Relaxed surfaces of Sb2Se2S (Pnma)

Miller indices refer to the conventional cell with roughly a = 11.7 Å, b = 3.9 Å, c = 11.5 Å. A slab's termination, or an adsorbate's site, needn't be the most stable one. Unless it was free, the lattice is the bulk crystal's, which may come from another functional.

A (100) slab (4 S, 8 Sb and 8 Se atoms), relaxed in r2SCAN+rVV10:
20
Lattice="3.9444 0 0 0 11.5241 0 0 0 24.9624" pbc="T T F"
S 2.958 7.924 7.144
Sb 0.986 6.302 7.845
Se 0.986 10.908 7.786
Se 2.958 4.232 8.881
Sb 2.958 9.682 9.05
Sb 0.986 2.025 9.925
Se 0.986 7.196 10.252
Se 2.958 0.586 11.047
Sb 2.958 5.258 11.268
S 0.986 3.508 11.939
S 2.958 9.27 13.023
Sb 0.986 11.02 13.695
Se 0.986 6.348 13.916
Se 2.958 1.434 14.71
Sb 2.958 7.788 15.037
Sb 0.986 3.92 15.913
Se 0.986 9.994 16.082
Sb 2.958 0.54 17.118
Se 2.958 5.145 17.177
S 0.986 2.162 17.819

A (301) slab (12 S, 24 Sb and 24 Se atoms), relaxed in r2SCAN+rVV10:
60
Lattice="3.9444 0 0 0 36.5516 0 0 0 28.0341" pbc="T T F"
S 2.958 5.433 7.882
Se 0.986 2.192 8.092
S 2.958 28.14 8.371
Sb 0.986 26.313 8.529
Se 2.958 24.135 8.862
Sb 0.986 6.905 8.982
Sb 2.958 3.395 9.349
Sb 0.986 21.489 9.257
Se 2.958 19.806 9.754
Se 0.986 30.783 9.997
Se 2.958 8.586 10.48
Sb 2.958 29.129 10.685
Se 0.986 13.481 10.945
Se 0.986 5.404 11.05
S 2.958 16.565 11.071
Se 0.986 26.476 11.099
Sb 2.958 24.307 11.443
S 0.986 22.426 11.545
Sb 0.986 10.549 12.2
Sb 0.986 17.992 12.233
Sb 2.958 14.473 12.45
Sb 2.958 7.016 12.545
Sb 0.986 0.89 12.7
Sb 0.986 32.519 12.72
S 2.958 2.68 12.839
Se 2.958 35.175 12.777
Se 2.958 30.884 13.398
S 0.986 8.447 13.667
Se 2.958 11.449 13.735
Se 2.958 19.555 13.798
Se 0.986 16.343 14.236
Se 0.986 24.45 14.299
S 2.958 27.451 14.368
Se 0.986 5.015 14.636
S 0.986 33.219 15.195
Se 0.986 0.724 15.257
Sb 2.958 3.38 15.314
Sb 2.958 35.009 15.334
Sb 0.986 28.883 15.489
Sb 0.986 21.425 15.584
Sb 2.958 17.906 15.802
Sb 2.958 25.349 15.834
S 2.958 13.472 16.489
Sb 0.986 11.591 16.591
Se 2.958 9.422 16.935
S 0.986 19.334 16.963
Se 2.958 30.494 16.984
Se 2.958 22.417 17.089
Sb 0.986 6.77 17.349
Se 0.986 27.312 17.554
Se 2.958 5.115 18.037
Se 0.986 16.092 18.28
Sb 0.986 32.504 18.685
Sb 2.958 14.409 18.777
Sb 2.958 28.994 19.052
Se 0.986 11.763 19.172
Sb 2.958 9.586 19.505
S 0.986 7.759 19.663
Se 2.958 33.707 19.942
S 0.986 30.465 20.152

A (201) slab (8 S, 16 Sb and 16 Se atoms), relaxed in r2SCAN+rVV10 with the first 19 atoms held:
40
Lattice="3.9444 0 0 0 25.9227 0 0 0 27.3096" pbc="T T F"
Se 2.958 22.111 11.221
Sb 0.986 9.133 12.414
Se 2.958 11.668 12.517
Sb 0.986 13.881 12.497
Se 0.986 0.969 12.709
S 2.958 15.706 12.702
Se 2.958 7.383 12.839
Sb 2.958 20.143 12.921
Sb 0.986 23.668 13.225
S 2.958 3.938 13.316
S 0.986 21.37 14.288
Sb 2.958 1.641 14.379
Sb 0.986 5.166 14.683
Se 0.986 17.926 14.765
S 0.986 9.602 14.902
Se 2.958 24.339 14.895
Sb 2.958 11.428 15.107
Se 0.986 13.641 15.087
Sb 2.958 16.176 15.189
Sb 0.986 24.741 7.213
Se 2.958 1.489 7.268
Sb 0.986 3.684 7.288
S 2.958 5.514 7.422
Se 2.958 22.997 7.396
Se 0.986 16.261 7.693
S 2.958 19.451 8.114
Sb 2.958 17.185 9.166
Se 0.986 7.862 9.444
Sb 0.986 20.745 9.438
S 0.986 25.286 9.631
Sb 2.958 1.237 9.844
Se 0.986 3.431 9.852
Sb 2.958 6.119 9.862
Se 0.986 18.858 11.194
Se 2.958 6.55 16.365
Se 0.986 3.298 16.47
Sb 2.958 4.759 18.189
Sb 0.986 8.296 18.341
S 0.986 6.063 19.487
Se 2.958 9.288 19.768

A (101) slab (8 S, 16 Sb and 16 Se atoms), relaxed in r2SCAN+rVV10:
40
Lattice="3.9444 0 0 0 16.54 0 0 0 32.0714" pbc="T T F"
Se 0.986 13.032 7.433
S 2.958 15.936 8.796
Se 2.958 2.965 9.088
Sb 2.958 13.441 9.119
Sb 0.986 4.685 9.457
Se 2.958 7.195 10.346
Sb 0.986 0.229 10.421
Sb 0.986 9.275 11.055
Se 0.986 14.445 11.564
S 2.958 10.936 11.846
S 0.986 4.422 11.921
Se 2.958 0.977 12.559
Sb 2.958 6.128 12.717
Se 0.986 8.206 13.407
Sb 2.958 15.124 13.577
Sb 2.958 10.626 14.363
Se 0.986 12.407 14.502
Sb 0.986 1.807 14.939
Se 0.986 5.052 15.329
S 0.986 15.871 15.293
Se 2.958 2.015 16.743
S 2.958 7.736 16.778
Sb 2.958 5.26 17.132
Se 2.958 11.2 17.569
Sb 0.986 12.981 17.709
Sb 0.986 8.483 18.494
Se 2.958 15.401 18.664
Sb 0.986 0.939 19.354
Se 0.986 6.09 19.512
S 2.958 2.645 20.15
S 0.986 12.671 20.226
Se 2.958 9.162 20.507
Sb 2.958 14.332 21.016
Sb 2.958 6.838 21.65
Se 0.986 16.412 21.725
Sb 2.958 2.382 22.614
Se 0.986 4.103 22.983
Sb 0.986 10.166 22.952
S 0.986 7.671 23.276
Se 2.958 10.575 24.638
